Relaxed structures: amorphous SiO2/HfO2 with an oxide layer of 50% In and 50% Lu

Each slab has the added oxide between SiO2 below and HfO2 above. Learned potentials melted, quenched and relaxed it. DFT then relaxed only its middle, for up to 12 steps.

A slab (Hf24In4Lu4O108Si24), relaxed in r2SCAN:
164
Lattice="10.5 0 0 0 10.5 0 0 0 29" pbc="T T F"
O 8.869 8.301 5.198
O 10.175 5.834 5.319
O 6.502 7.397 5.445
O 6.655 10.052 5.448
O 0.759 0.532 5.455
O 0.396 3.266 5.501
O 6.299 2.237 5.584
O 8.28 4 5.599
O 0.887 8.255 5.76
Si 7.415 8.677 5.842
Si 10.03 7.358 5.886
Si 9.808 4.388 5.994
O 5.803 4.938 5.997
Si 6.811 3.659 6.191
Si 0.844 1.93 6.306
Si 6.358 0.833 6.429
Si 0.954 9.727 6.441
Si 6.037 6.415 6.64
O 2.39 1.992 6.869
O 4.859 0.7 7.145
O 2.43 9.941 7.109
O 7.738 0.859 7.328
O 4.779 7.23 7.282
O 9.678 7.114 7.449
O 10.222 1.77 7.505
O 7.6 8.695 7.484
O 10.159 9.803 7.463
Si 3.263 0.778 7.579
O 9.866 4.404 7.608
O 6.827 3.411 7.787
O 7.197 6.24 7.799
Si 9.21 0.554 7.975
Si 8.287 7.394 8.217
O 1.651 3.827 8.275
O 2.878 5.903 8.349
O 4.265 3.652 8.606
Si 3.914 7.117 8.625
Si 0.252 4.279 8.917
O 3.045 8.443 8.881
Si 2.937 4.424 9.002
Si 5.824 3.282 9.072
O 3.164 0.617 9.223
O 0.154 5.788 9.538
O 9.059 0.644 9.582
O 5.781 1.844 9.731
O 8.544 7.398 9.787
Si 2.895 9.668 9.892
O 4.623 6.936 10.101
O 6.447 4.333 10.174
O 0.223 3.351 10.271
O 2.685 4.31 10.604
Si 9.634 6.454 10.581
O 1.5 9.537 10.675
O 4.145 9.395 11.001
Si 8.628 1.047 11.11
O 8.216 2.65 11.286
O 8.692 5.306 11.302
Lu 5.463 0.735 11.424
Si 1.314 3.896 11.412
Si 7.529 4.115 11.358
O 10.389 7.541 11.508
Si 4.169 7.747 11.453
O 7.409 0.15 11.617
Si 1.206 8.405 11.834
O 2.612 7.555 11.923
O 9.914 0.765 12.086
O 0.724 5.183 12.128
O 1.659 2.788 12.534
O 5.243 7.45 12.588
O 6.832 4.428 12.798
O 5 1.788 13.055
O 0.812 9.225 13.171
Si 10.445 0.08 13.445
In 9.849 5.237 13.602
Hf 6.358 6.222 13.689
O 8.324 6.648 13.772
Si 1.197 2.651 14.099
O 0.88 1.066 14.3
O 9.21 10.193 14.45
In 5.385 3.039 14.509
O 10.326 3.439 14.468
O 5.047 5.114 14.749
O 0.486 6.435 14.784
O 2.423 2.981 15.109
Lu 8.495 8.262 15.239
O 7.263 2.815 15.483
O 6.491 7.237 15.498
In 8.18 1.034 15.801
O 2.986 7.66 16.249
O 7.237 9.743 16.151
In 4.727 6.492 16.344
O 3.078 0.128 16.35
Hf 1.139 6.859 16.463
O 4.851 2.696 16.586
Hf 3.016 2.018 16.758
O 10.021 8.059 16.785
Lu 6.721 3.476 17.52
O 8.75 2.099 17.65
O 1.241 2.433 17.786
O 5.335 5.165 17.835
O 0.953 5.288 17.751
Hf 3.191 9.271 17.778
O 8.515 4.804 17.992
Lu 6.604 9.092 18.112
O 4.932 10.359 18.075
O 1.337 10.255 18.166
Hf 10.16 3.533 18.262
O 4.651 7.775 18.305
O 8.618 9.972 18.324
O 1.724 7.79 18.528
Hf 10.341 8.964 18.63
O 3.339 2.047 19.01
O 6.623 2.13 19.22
O 7.033 7.288 19.174
Hf 5.157 6.18 19.52
Hf 8.418 1.032 19.557
Hf 1.496 1.158 19.574
Hf 8.412 5.98 19.622
Hf 1.356 6.136 19.613
Hf 4.955 1.017 19.652
O 10.002 7.313 19.695
O 10.153 2.231 19.81
O 10.291 4.802 20.049
O 3.228 5.439 19.989
O 3.175 10.21 20.072
O 6.713 10.228 20.101
O 6.7 4.932 20.155
O 10.279 10.266 20.186
O 1.461 0.912 21.738
O 4.965 0.907 21.737
O 8.469 0.911 21.741
O 1.465 6.163 21.75
O 4.967 6.158 21.747
O 8.472 6.16 21.746
O 1.468 3.635 21.946
O 4.965 3.631 21.936
O 8.47 3.634 21.941
O 1.469 8.883 21.938
O 4.97 8.88 21.932
O 8.473 8.883 21.935
Hf 3.218 4.749 22.233
Hf 6.717 4.749 22.227
Hf 10.219 4.752 22.234
Hf 3.219 9.998 22.217
Hf 6.721 9.998 22.221
Hf 10.22 10.002 22.224
Hf 1.466 2.16 23.328
Hf 4.965 2.16 23.323
Hf 8.467 2.163 23.328
Hf 1.47 7.416 23.333
Hf 4.971 7.414 23.327
Hf 8.472 7.414 23.328
O 3.215 0.867 23.689
O 6.716 0.867 23.694
O 10.217 0.869 23.698
O 3.219 6.121 23.704
O 6.722 6.118 23.698
O 10.219 6.122 23.708
O 6.721 8.561 23.749
O 3.219 3.309 23.76
O 6.714 3.309 23.75
O 10.216 3.311 23.76
O 3.222 8.563 23.751
O 10.221 8.565 23.756

A slab (Hf24In4Lu4O108Si24), relaxed in r2SCAN:
164
Lattice="10.5 0 0 0 10.5 0 0 0 29" pbc="T T F"
O 4.819 0.511 5.301
O 2.461 5.691 5.465
O 5.513 8.206 5.453
O 10.147 10.12 5.541
O 2.208 0.648 5.629
O 5.112 5.533 5.641
O 7.657 6.452 5.606
O 1.726 8.403 5.568
O 7.354 10.024 5.569
O 3.628 3.132 5.655
O 10.402 6.494 5.835
Si 5.764 9.775 5.896
Si 3.611 1.467 5.978
Si 6.106 6.777 6.045
Si 1.202 9.896 6.048
Si 3.704 4.766 6.067
Si 1.471 6.856 6.102
Si 8.765 9.824 6.386
Si 8.962 6.721 6.577
O 8.879 8.307 6.982
O 5.441 9.821 7.503
O 8.666 0.412 7.575
O 3.866 1.414 7.578
O 8.414 3.063 7.723
O 3.632 4.993 7.688
O 1.766 6.825 7.711
O 6.324 6.992 7.65
O 1.096 9.805 7.652
O 8.94 5.704 7.856
O 1.364 0.631 8.237
Si 5.03 0.634 8.395
O 6.371 1.542 8.445
Si 7.987 1.631 8.372
Si 3.048 6.274 8.533
Si 8.961 4.293 8.653
O 4.09 7.516 8.731
O 0.04 3.918 9.014
Si 5.645 7.261 9.083
O 2.309 2.58 9.386
Si 2.412 0.96 9.522
O 3.992 0.39 9.661
O 2.331 5.38 9.694
Si 1.507 3.961 9.754
O 8.487 1.726 9.944
O 6.133 8.583 9.881
O 8.23 4.3 10.103
O 5.719 5.991 10.107
O 1.696 0.369 10.867
Si 8.36 2.942 11.037
O 1.425 3.849 11.348
Si 6.309 8.847 11.476
O 7.6 9.777 11.583
Si 5.402 6.179 11.717
O 7.047 2.809 11.939
O 3.934 6.815 11.882
O 9.625 3.047 12.052
In 9.422 7.12 12.106
O 6.493 7.358 12.177
O 9.873 0.098 12.261
Si 0.977 0.195 12.311
O 5.089 9.583 12.264
Si 0.668 3.175 12.553
O 5.633 4.869 12.603
Si 8.488 10.097 12.909
In 3.435 8.384 13.02
O 1.192 1.668 13.062
Si 6.066 3.372 13.127
O 1.531 9.369 13.069
O 4.805 2.372 13.255
O 1.173 3.996 13.847
O 8.617 8.74 13.772
In 5.099 0.505 13.913
O 7.633 0.609 13.859
O 9.598 5.925 13.878
O 6.85 3.49 14.564
O 3.653 9.7 14.605
O 2.9 6.812 14.718
In 0.945 5.905 14.773
O 9.309 2.766 14.978
Lu 8.475 4.789 15.285
Lu 0.829 2.526 15.422
Lu 7.404 8.933 15.577
Lu 1.8 9.227 15.583
Hf 7.875 1.619 15.729
O 6.01 0.362 15.766
O 0.699 0.478 15.759
Si 4.062 6.357 15.848
O 4.512 4.806 15.916
O 5.347 7.391 15.859
O 0.483 7.488 16.191
O 0.247 4.586 16.28
O 8.351 7.178 16.39
O 8.688 10.49 16.456
O 7.616 4.494 17.225
Si 9.731 7.369 17.244
O 3.332 6.656 17.301
O 4.176 2.189 17.418
O 6.726 2.112 17.465
Hf 5.429 3.911 17.526
O 9.393 2.309 17.58
O 1.353 2.358 17.635
O 4.114 9.349 17.614
O 1.533 9.531 17.619
O 6.667 9.257 17.69
Hf 0.065 0.416 17.812
Hf 5.286 0.52 17.836
Hf 5.345 7.72 18.001
Hf 10.461 4.016 18.176
O 5.788 5.806 18.215
O 9.593 8.71 18.191
O 9.688 6.08 18.284
O 3.851 4.168 18.91
Hf 2.817 2.351 19.043
Hf 7.694 5.532 19.031
Hf 7.978 2.271 19.148
Hf 2.889 6.035 19.243
Hf 2.719 9.347 19.177
Hf 7.982 9.405 19.221
O 9.141 0.544 19.343
O 3.883 0.622 19.375
O 1.421 4.198 19.542
O 7.011 7.538 19.542
O 6.594 0.539 19.559
O 1.333 0.558 19.588
O 6.532 3.826 19.579
O 9.047 3.969 19.572
O 1.534 7.505 19.597
O 4.109 7.623 19.604
O 2.554 2.28 21.257
O 7.807 2.281 21.275
O 2.55 5.779 21.257
O 7.802 5.784 21.275
O 2.556 9.293 21.258
O 7.811 9.29 21.276
O 0.025 2.28 21.462
O 5.281 2.283 21.468
O 0.022 5.779 21.458
O 5.276 5.784 21.461
O 0.028 9.282 21.463
O 5.282 9.285 21.467
Hf 1.142 0.532 21.744
Hf 1.138 4.03 21.741
Hf 1.137 7.531 21.74
Hf 6.396 0.534 21.761
Hf 6.392 4.033 21.757
Hf 6.391 7.534 21.758
Hf 3.801 2.282 22.848
Hf 3.8 5.782 22.846
Hf 3.804 9.285 22.846
Hf 9.059 2.278 22.858
Hf 9.056 5.779 22.857
Hf 9.061 9.281 22.858
O 2.511 0.537 23.219
O 7.765 0.533 23.237
O 2.507 4.034 23.214
O 7.761 4.032 23.231
O 2.508 7.534 23.209
O 7.762 7.533 23.232
O 4.951 0.532 23.28
O 10.208 0.53 23.278
O 4.947 4.035 23.275
O 10.204 4.029 23.276
O 4.947 7.533 23.277
O 10.204 7.527 23.273

A slab (Hf24In4Lu4O108Si24), relaxed in r2SCAN:
164
Lattice="10.5 0 0 0 10.5 0 0 0 29" pbc="T T F"
O 3.032 5.545 5.274
O 1.016 7.548 5.308
O 3.666 2.724 5.35
O 10.329 9.98 5.499
O 8.821 7.913 5.575
O 4.324 0.111 5.735
O 6.169 8.656 5.698
O 1.853 0.997 5.881
O 6.963 6.157 5.938
O 3.54 8.05 5.936
O 9.912 2.078 5.995
Si 3.625 4.202 6.04
Si 2.386 6.914 5.955
Si 10.304 8.427 5.977
Si 3.38 1.358 6.202
Si 7.364 7.682 6.242
Si 0.332 0.782 6.317
Si 4.714 9.126 6.279
O 7.902 3.769 6.427
O 5.187 4.408 6.407
O 10.488 4.592 6.719
Si 6.7 4.818 6.784
Si 9.413 3.357 6.862
O 2.556 3.998 7.263
O 1.871 6.428 7.439
O 10.494 8.426 7.607
Si 1.29 4.928 7.675
O 3.558 1.579 7.809
O 7.48 7.823 7.841
O 0.295 0.471 7.92
O 4.841 9.188 7.881
O 9.469 2.91 8.423
O 6.757 5.049 8.396
Si 10.331 9.633 8.696
O 4.723 3.605 9.023
O 5.604 0.965 9.093
Si 4.376 2.05 9.089
O 0.937 4.89 9.294
Si 7.73 8.358 9.317
O 8.844 9.531 9.281
Si 5.227 9.889 9.274
Si 6.128 4.194 9.622
O 7.181 2.951 9.846
Si 8.782 2.834 9.864
O 6.456 9.113 9.946
O 0.877 9.456 9.938
O 8.057 7.089 10.228
O 3.995 9.895 10.306
O 9.264 1.453 10.55
O 3.666 1.976 10.579
O 9.344 4.083 10.695
Si 0.251 4.885 10.79
O 5.673 4.7 11.04
Si 3.764 0.528 11.448
O 10.192 6.312 11.417
Si 1.175 9.578 11.531
Si 8.652 6.818 11.715
O 2.276 0.213 11.967
O 1.109 4.191 11.981
Si 9.364 0.958 12.081
O 1.621 8.185 12.207
O 10.335 10.197 12.22
Lu 4.908 3.226 12.367
O 5.123 8.47 12.406
O 4.855 0.98 12.525
O 7.746 5.739 12.501
O 8.642 8.165 12.591
O 7.877 0.616 12.694
In 6.888 9.251 12.914
O 9.843 2.187 13.04
O 6.824 3.489 13.417
O 5.136 5.436 13.521
Si 6.739 5.128 13.595
Lu 3.933 7.394 13.629
Hf 0.366 3.807 13.84
In 0.714 7.459 13.889
O 2.257 5.831 14.044
O 10.133 5.617 14.201
O 3.86 3.079 14.314
In 7.985 2.004 14.39
O 2.392 8.698 14.76
O 6.135 8.677 15.002
O 7.246 5.608 15.096
O 6.048 1.71 15.269
O 8.047 10.467 15.348
O 9.418 3.12 15.374
O 9.709 8.089 15.352
O 1.488 3.472 15.483
Hf 3.129 4.827 15.486
O 0.173 0.03 15.613
Si 4.545 2.281 15.555
O 4.238 6.646 15.716
O 3.915 0.767 15.909
Si 9.351 9.608 15.917
In 9.204 5.958 15.985
Hf 2.082 10.132 16.067
Hf 5.97 10.32 16.11
Lu 6.31 7.004 16.432
O 4.488 3.458 16.69
Hf 0.058 2.767 17.084
O 2.34 5.62 17.208
O 1.943 8.674 17.417
O 9.951 4.696 17.501
O 4.898 9.041 17.503
O 8.973 9.425 17.483
O 8.041 6.562 17.622
Hf 3.592 7.261 17.612
O 1.584 0.9 17.688
O 6.534 0.641 17.854
O 5.165 6.121 18.065
O 9.282 1.757 18.197
O 1.491 3.217 18.484
Lu 5.087 4.096 18.82
Hf 8.572 0.12 19.008
O 4.181 1.787 19.042
Hf 1.523 5.23 19.13
Hf 8.752 5.514 19.209
O 0.063 6.897 19.15
Hf 5.104 10.447 19.18
Hf 1.25 8.459 19.28
Hf 2.252 1.583 19.38
O 2.704 7.051 19.372
O 7.07 4.442 19.623
O 3.131 9.894 19.691
O 3.263 4.375 19.804
O 6.87 9.703 19.812
O 10.331 9.823 19.774
O 10.281 4.406 19.877
O 1.581 0.535 21.39
O 5.089 0.537 21.385
O 8.592 0.531 21.394
O 1.578 5.782 21.39
O 5.087 5.782 21.386
O 8.583 5.781 21.39
O 1.582 3.257 21.579
O 5.085 3.26 21.579
O 8.582 3.253 21.579
O 1.586 8.51 21.581
O 5.09 8.512 21.57
O 8.592 8.507 21.581
Hf 3.333 4.378 21.872
Hf 6.836 4.378 21.873
Hf 10.331 4.377 21.872
Hf 3.339 9.629 21.868
Hf 6.843 9.629 21.868
Hf 10.339 9.63 21.879
Hf 1.584 1.793 22.971
Hf 5.086 1.794 22.968
Hf 8.584 1.793 22.974
Hf 1.583 7.044 22.971
Hf 5.086 7.047 22.963
Hf 8.585 7.042 22.972
O 3.34 0.505 23.336
O 6.837 0.506 23.337
O 3.334 5.757 23.336
O 6.836 5.756 23.342
O 10.333 5.753 23.342
O 10.339 0.504 23.351
O 3.333 2.946 23.399
O 6.834 2.947 23.403
O 10.333 2.945 23.399
O 3.339 8.196 23.393
O 6.834 8.197 23.394
O 10.336 8.194 23.407

A slab (Hf24In4Lu4O108Si24), relaxed in r2SCAN:
164
Lattice="10.5 0 0 0 10.5 0 0 0 29" pbc="T T F"
O 9.397 2.346 5.177
O 0.727 4.237 5.211
O 8.346 4.826 5.184
O 1.41 1.772 5.647
Si 9.644 3.925 5.579
O 10.32 10.194 5.668
O 6.551 6.678 5.791
O 3.377 3.662 5.855
Si 10.37 1.303 5.963
Si 1.814 3.294 6.057
O 2.364 9.515 6.172
Si 7.235 5.285 6.301
O 6.019 4.172 6.446
O 4.699 8.564 6.396
Si 0.819 9.331 6.623
O 4.219 6.012 6.716
Si 4.443 4.417 6.838
Si 5.361 7.169 6.783
O 0.429 7.787 6.951
O 9.6 4.135 7.166
Si 3.451 9.07 7.3
O 9.992 1.498 7.545
O 1.483 3.366 7.655
O 7.773 5.666 7.81
O 2.749 7.837 8.138
O 0.869 9.965 8.123
Si 0.24 4.218 8.285
Si 1.226 7.245 8.3
O 5.928 7.349 8.311
O 4.053 10.207 8.303
O 4.112 3.984 8.363
O 0.948 5.666 8.396
O 8.437 7.952 8.741
Si 10.428 0.563 8.798
Si 7.313 6.785 8.886
O 0.442 7.904 9.62
O 9.309 10.206 9.563
O 5.899 0.948 9.694
O 10.001 3.978 9.662
Si 9.461 8.593 9.781
Si 4.815 10.215 9.819
O 0.747 1.36 9.885
Si 3.966 3.867 9.979
O 2.592 3.027 10.292
O 7.147 6.43 10.434
O 7.974 2.578 10.552
O 5.329 3.252 10.608
O 5.622 9.039 10.595
O 3.495 0.102 10.72
Si 6.403 2.049 10.777
O 3.671 5.194 10.869
Si 1.419 2.236 11.019
Si 9.195 3.548 10.969
O 9.055 8.359 11.332
O 0.033 2.888 11.758
Lu 6.975 7.924 11.813
O 8.706 4.728 11.933
O 1.583 6.311 12.005
Si 2.8 0 12.174
O 1.913 1.412 12.322
O 6.37 1.441 12.28
Si 2.848 5.386 12.277
O 1.724 9.35 12.432
Lu 0.359 7.818 12.576
O 2.396 4.089 13.103
O 4.014 6.129 13.216
O 3.994 0.076 13.264
Si 8.644 5.265 13.484
O 8.245 6.831 13.522
In 7.685 0.821 13.566
Lu 0.707 3.167 13.909
O 8.175 9.432 13.888
O 7.442 4.412 14.224
O 10.037 4.892 14.196
O 9.017 2.258 14.33
Si 4.107 6.862 14.609
O 5.35 7.984 14.593
O 0.05 7.665 14.711
O 2.801 7.815 14.943
In 3.824 9.682 15.005
O 6.713 2.054 15.243
Si 7.946 3.178 15.152
Hf 8.726 8.166 15.297
O 1.069 2 15.663
O 4.505 6.08 15.978
O 3.584 1.009 16.081
O 7.591 6.683 16.313
In 5.111 2.443 16.44
Lu 1.306 7.705 16.467
Si 2.332 1.983 16.579
O 8.238 3.736 16.626
Hf 5.889 7.732 16.624
O 7.236 9.337 16.569
O 3.17 3.399 16.678
O 10.012 8.905 16.878
O 4.414 9.119 16.891
O 5.645 3.84 17.893
In 3.835 5.026 17.93
Hf 7.507 5.079 17.867
O 1.955 9.327 17.91
O 2.247 6.406 17.983
O 2.075 1.388 18.114
O 9.081 1.024 18.231
O 5.551 1.145 18.151
O 5.692 6.414 18.208
O 9.146 5.975 18.379
Hf 7.34 10.341 18.366
Hf 0.061 9.993 18.532
Hf 3.792 10.105 18.576
O 5.844 9.126 18.995
O 8.641 9.07 19.179
O 7.544 3.542 19.501
O 0.34 3.351 19.616
O 3.719 3.463 19.581
Hf 5.644 2.491 19.711
Hf 9.169 2.317 19.817
Hf 2.04 7.268 19.816
O 0.433 8.515 19.819
Hf 2.039 2.399 19.897
Hf 9.236 7.221 19.871
O 3.605 8.626 19.884
Hf 5.419 7.421 19.958
O 3.838 0.943 20.234
O 7.242 1.031 20.232
O 0.353 0.834 20.261
O 3.841 6.149 20.312
O 7.288 6.502 20.325
O 0.418 6.123 20.413
O 2.087 2.112 21.953
O 5.587 2.114 21.954
O 9.081 2.116 21.956
O 2.086 7.364 21.965
O 5.588 7.366 21.967
O 9.079 7.367 21.968
O 2.089 4.839 22.157
O 5.59 4.839 22.159
O 9.089 4.841 22.161
O 2.088 10.085 22.151
O 5.589 10.086 22.154
O 9.088 10.088 22.154
Hf 0.338 0.701 22.437
Hf 3.84 0.7 22.437
Hf 7.338 0.704 22.439
Hf 0.339 5.953 22.451
Hf 3.841 5.952 22.45
Hf 7.338 5.957 22.454
Hf 2.089 3.363 23.54
Hf 5.59 3.363 23.542
Hf 9.089 3.365 23.543
Hf 2.088 8.619 23.546
Hf 5.589 8.618 23.548
Hf 9.087 8.62 23.549
O 0.338 2.071 23.907
O 3.838 2.07 23.909
O 7.337 2.071 23.914
O 0.336 7.324 23.921
O 3.837 7.323 23.922
O 7.336 7.324 23.929
O 0.342 4.511 23.974
O 3.839 4.51 23.972
O 7.34 4.512 23.975
O 0.34 9.766 23.968
O 3.837 9.766 23.968
O 7.339 9.768 23.971

A slab (Hf24In4Lu4O108Si24), relaxed in r2SCAN:
164
Lattice="10.5 0 0 0 10.5 0 0 0 29" pbc="T T F"
O 9.19 0.723 5.183
O 6.332 1.3 5.162
O 3.861 0.31 5.326
O 1.359 10.039 5.409
O 3.289 8.157 5.589
O 3.444 5.372 5.742
Si 7.74 1.018 5.936
Si 4.929 1.329 6.016
Si 2.856 9.693 5.971
Si 10.483 0.13 6.054
O 4.402 2.863 6.096
Si 3.821 6.833 6.368
O 5.456 6.79 6.385
O 1.947 3.514 6.741
Si 3.469 4.04 6.691
O 7.414 4.981 6.655
O 7.447 10.14 6.718
O 8.003 7.577 6.751
O 0.426 1.409 6.924
O 7.867 2.301 6.923
O 9.841 3.925 6.889
O 9.927 9.384 6.927
Si 6.879 6.454 7.08
Si 0.567 2.962 7.315
Si 8.284 3.799 7.351
Si 8.409 9.022 7.356
O 5.157 0.792 7.549
O 3.045 9.826 7.602
O 3.082 6.84 7.846
O 3.98 4.497 8.196
O 5.314 8.679 8.37
Si 4.472 10.071 8.375
O 6.716 6.516 8.699
O 0.556 2.949 8.933
O 8.104 3.951 8.943
O 8.279 9.181 8.948
Si 3.369 5.767 9.024
Si 5.66 7.517 9.442
O 1.942 5.303 9.623
O 4.422 6.601 9.954
O 4.266 10.328 9.956
Si 1.028 4.036 10.067
Si 8.603 4.012 10.452
O 10.105 4.718 10.538
Si 7.814 9.1 10.508
O 6.379 8.339 10.621
O 7.7 0.121 11.029
O 8.711 2.547 11.059
O 1.76 3.26 11.244
O 7.818 5.124 11.313
O 4.198 4.382 11.39
Si 3.748 0.149 11.471
O 3.821 1.756 11.525
O 10.247 0.548 11.612
O 8.638 8.248 11.643
O 2.217 10.069 11.56
Si 8.75 1.108 11.781
Si 3.257 3.204 11.889
Lu 9.557 6.304 12.207
In 5.961 4.87 12.294
Si 0.947 10.415 12.52
O 5.615 6.893 12.736
O 4.626 10.116 12.738
O 6.608 3.069 12.825
O 0.814 5.63 12.941
O 8.302 1.195 13.348
O 0.348 9.183 13.34
O 1.511 1.099 13.484
O 3.075 3.282 13.521
In 7.328 8.063 13.475
O 8.391 6.338 13.949
Si 7.331 2.352 14.029
Si 4.952 6.659 14.236
Si 2.12 2.276 14.389
O 3.362 6.619 14.387
In 4.494 0.154 14.705
O 5.749 5.338 14.741
Hf 1.454 5.465 14.729
O 0.963 3.242 14.929
O 6.168 1.76 15.019
O 8.313 3.208 15.018
O 5.535 8.033 14.968
O 8.076 8.978 15.22
In 10.207 8.957 15.276
O 0.992 7.323 15.467
O 2.988 1.564 15.568
O 2.987 9.561 15.738
Lu 7.613 5.218 15.815
O 10.298 5.158 15.976
O 0.177 0.358 16.203
Lu 9.957 2.565 16.341
O 2.744 5.122 16.399
Lu 2.955 7.582 16.385
O 5.57 10.424 16.485
Hf 6.506 8.652 16.738
Hf 1.982 0.18 17.044
Hf 6.159 1.858 17.104
O 7.289 6.86 17.227
O 6.779 3.777 17.329
Si 10.33 5.417 17.57
O 1.23 2.522 17.715
O 4.721 7.923 17.674
O 4.351 2.555 17.833
O 1.504 8.713 17.782
O 8.109 1.657 17.894
O 9.333 4.179 17.855
Hf 2.917 4.085 18.035
O 9.76 6.844 18.069
O 7.844 9.25 18.243
O 1.204 5.505 18.51
O 2.65 0.556 18.972
O 5.976 0.614 18.961
O 4.051 5.351 18.969
Hf 7.769 3.721 19.175
Hf 8.017 7.323 19.229
O 10.093 0.353 19.313
Hf 0.912 7.547 19.288
Hf 8.114 0.333 19.382
O 7.363 5.529 19.526
Hf 4.537 7.134 19.515
Hf 4.349 1.548 19.607
Hf 0.829 1.853 19.604
O 2.699 2.97 20.002
O 2.782 7.954 20.013
O 6.262 8.081 20.044
O 6.144 2.911 20.055
O 9.671 2.964 20.053
O 9.707 8.219 20.087
O 0.98 1.66 21.672
O 4.476 1.66 21.673
O 7.979 1.66 21.673
O 0.98 6.911 21.676
O 4.477 6.91 21.677
O 7.976 6.912 21.677
O 0.977 4.181 21.864
O 4.478 4.182 21.869
O 7.978 4.182 21.867
O 0.977 9.431 21.867
O 4.481 9.434 21.866
O 7.977 9.432 21.87
Hf 2.727 3.064 22.157
Hf 6.227 3.065 22.157
Hf 9.728 3.064 22.157
Hf 2.729 8.314 22.16
Hf 6.226 8.313 22.163
Hf 9.728 8.314 22.161
Hf 0.978 0.399 23.253
Hf 4.479 0.399 23.255
Hf 7.979 0.397 23.256
Hf 0.978 5.647 23.255
Hf 4.477 5.648 23.258
Hf 7.978 5.648 23.256
O 2.726 1.688 23.63
O 6.229 1.682 23.625
O 9.728 1.684 23.626
O 2.728 6.938 23.633
O 6.225 6.933 23.632
O 9.728 6.935 23.63
O 2.725 4.497 23.684
O 6.229 4.493 23.686
O 9.728 4.495 23.684
O 2.729 9.748 23.683
O 6.227 9.742 23.691
O 9.729 9.744 23.688

A slab (Hf24In4Lu4O108Si24), relaxed in r2SCAN:
164
Lattice="10.5 0 0 0 10.5 0 0 0 29" pbc="T T F"
O 3.067 4.83 5.323
O 5.625 4.54 5.443
O 4.667 7.1 5.391
O 2.52 8.545 5.518
O 5.421 1.825 5.704
O 1.335 2.779 5.733
Si 4.436 5.567 5.837
O 4.965 9.688 5.836
O 0.708 10.421 5.776
O 0.04 7.7 5.853
O 9.241 5.176 5.964
Si 4.02 8.399 6.127
O 3.071 0.876 6.224
O 7.597 3.036 6.202
Si 1.106 8.886 6.236
Si 1.522 1.25 6.338
Si 5.995 3.208 6.308
Si 2.011 4.146 6.365
Si 4.64 0.647 6.47
Si 10.241 6.297 6.631
O 1.077 5.396 6.819
Si 8.636 4.002 6.933
O 4.352 5.691 7.458
O 9.753 3.099 7.674
O 2.792 3.655 7.718
O 5.402 3.393 7.832
O 3.855 8.33 7.757
O 1.115 1.322 7.883
O 1.316 8.785 7.862
O 5.012 0.699 8.054
O 7.817 4.798 8.089
O 9.558 6.74 8.05
Si 4.153 4.334 8.317
Si 10.461 2.067 8.692
Si 2.661 8.774 8.78
Si 8.626 5.834 9.019
O 9.41 0.98 9.32
Si 4.516 0.566 9.56
O 3.212 10.059 9.611
O 2.581 7.459 9.741
O 4.199 4.414 9.889
O 7.685 6.889 9.872
O 0.539 2.785 10.055
O 9.526 5.1 10.109
O 3.846 1.843 10.259
O 5.773 0.017 10.437
O 8.965 9.128 10.367
Si 9.736 0.031 10.618
O 0.808 10.271 10.75
O 4.776 8.193 10.845
Si 3.916 3.288 11.035
Si 8.252 7.88 11.028
Si 3.436 7.312 11.115
Si 5.657 9.32 11.541
Si 0.903 3.132 11.601
O 2.445 3.521 11.653
Si 9.303 5.254 11.706
O 3.848 5.981 11.907
O 9.155 0.648 12.044
O 9.297 6.969 11.959
O 7.024 8.494 11.959
O 5.03 3.213 12.132
O 0.004 4.322 12.246
O 7.869 4.809 12.183
O 2.511 8.144 12.207
Lu 2.194 10.247 12.266
O 0.805 1.875 12.678
O 4.86 9.973 12.816
Lu 6.018 4.724 13.045
Si 10.145 0.842 13.348
O 0.571 10.001 13.561
In 3.218 6.849 13.785
O 1.182 6.324 13.954
O 5.344 6.521 14.068
In 10.289 7.786 14.08
O 8.71 9.105 14.42
Si 4.549 10.165 14.485
Lu 6.897 7.943 14.652
O 3.25 9.172 14.667
O 4.003 1.176 14.801
O 9.589 1.363 14.775
O 8.629 6.508 14.789
O 3.584 4.459 14.858
O 6.923 4.617 15.223
O 5.786 9.623 15.254
O 9.768 4.244 15.48
Lu 1.518 4.892 15.488
Si 8.43 5.179 15.712
Hf 4.975 5.311 15.926
O 3.248 6.782 15.96
O 0.558 8.282 16.038
O 1.499 2.805 16.198
In 9.362 9.932 16.168
O 6.324 7.05 16.453
Hf 3.322 1.912 16.552
Hf 10.006 2.493 16.66
Hf 2.538 8.572 16.654
O 4.983 3.293 16.934
O 2.504 0.1 17.1
O 0.081 0.673 17.282
O 8.107 3.199 17.279
O 8.552 5.698 17.303
O 7.848 0.556 17.368
O 1.154 5.602 17.456
O 4.852 0.91 17.59
Hf 6.526 2.073 17.79
O 4.699 5.644 17.89
In 10.261 7.117 17.859
O 8.9 8.654 17.907
O 4.165 8.516 18.079
Hf 5.838 7.267 18.268
O 1.331 8.549 18.486
O 2.813 3.167 18.617
O 10.232 3.3 18.612
Hf 1.196 10.428 18.904
Hf 8.3 4.495 18.987
Hf 1.289 4.515 19.134
Hf 8.132 10.023 19.123
Hf 4.737 10.13 19.123
O 6.45 3.468 19.24
Hf 4.445 4.203 19.17
O 6.439 8.872 19.256
O 6.493 0.831 19.583
O 9.975 5.796 19.599
O 6.731 6.008 19.56
O 9.893 0.41 19.702
O 2.984 0.498 19.677
O 2.978 5.546 19.723
O 1.232 4.619 21.271
O 4.729 4.617 21.273
O 8.229 4.618 21.271
O 1.231 9.869 21.269
O 4.729 9.867 21.27
O 8.231 9.868 21.268
O 1.232 1.896 21.464
O 4.731 1.895 21.465
O 8.23 1.895 21.463
O 1.231 7.145 21.465
O 4.731 7.144 21.468
O 8.232 7.144 21.464
Hf 2.98 0.782 21.754
Hf 6.48 0.782 21.753
Hf 9.981 0.782 21.753
Hf 2.98 6.031 21.756
Hf 6.481 6.031 21.756
Hf 9.981 6.031 21.755
Hf 1.232 3.367 22.854
Hf 4.731 3.366 22.855
Hf 8.231 3.366 22.854
Hf 1.231 8.618 22.854
Hf 4.732 8.617 22.855
Hf 8.232 8.617 22.852
O 2.978 4.662 23.231
O 6.48 4.663 23.23
O 9.98 4.66 23.227
O 2.979 9.912 23.228
O 6.481 9.912 23.227
O 9.979 9.911 23.225
O 2.982 2.22 23.279
O 6.481 2.221 23.279
O 9.98 2.22 23.277
O 2.981 7.471 23.28
O 6.482 7.472 23.278
O 9.981 7.47 23.279
